Relaxed point defects in YIn3 (Pm-3m)

Each is one defect in a periodic cell, named by the atoms that it adds and removes. Nearby atoms may have rearranged, and its site needn't be the most stable one. Unless it was free, the lattice is the bulk crystal's, which may come from another functional.

One interstitial H atom (HIn24Y8), relaxed in r2SCAN with the lattice free:
33
Lattice="9.2751 0.0041 0 0.0041 9.2751 0 0 0 9.2057" pbc="T T T"
In 2.311 2.309 0.014
Y 0.005 0.004 0.109
H 0.485 0.483 2.3
In 4.636 2.321 2.3
In 9.175 2.482 2.3
In 2.323 4.634 2.3
In 6.909 4.662 2.3
In 4.663 6.908 2.3
In 9.234 6.865 2.3
In 2.484 9.173 2.3
In 6.867 9.232 2.3
Y 0.005 0.004 4.492
In 2.311 2.309 4.586
In 6.939 2.302 4.605
Y 4.622 4.62 4.611
Y 9.263 4.622 4.624
In 2.303 6.938 4.605
In 6.951 6.95 4.628
Y 4.624 9.261 4.624
In 4.616 2.307 6.903
In 9.262 2.281 6.903
In 2.309 4.615 6.903
In 6.942 4.62 6.903
In 4.622 6.941 6.903
In 9.277 6.974 6.903
In 2.282 9.26 6.903
In 6.976 9.275 6.903
In 6.939 2.302 9.201
Y 4.622 4.62 9.195
Y 9.263 4.622 9.182
In 2.303 6.938 9.201
In 6.951 6.95 9.178
Y 4.624 9.261 9.182
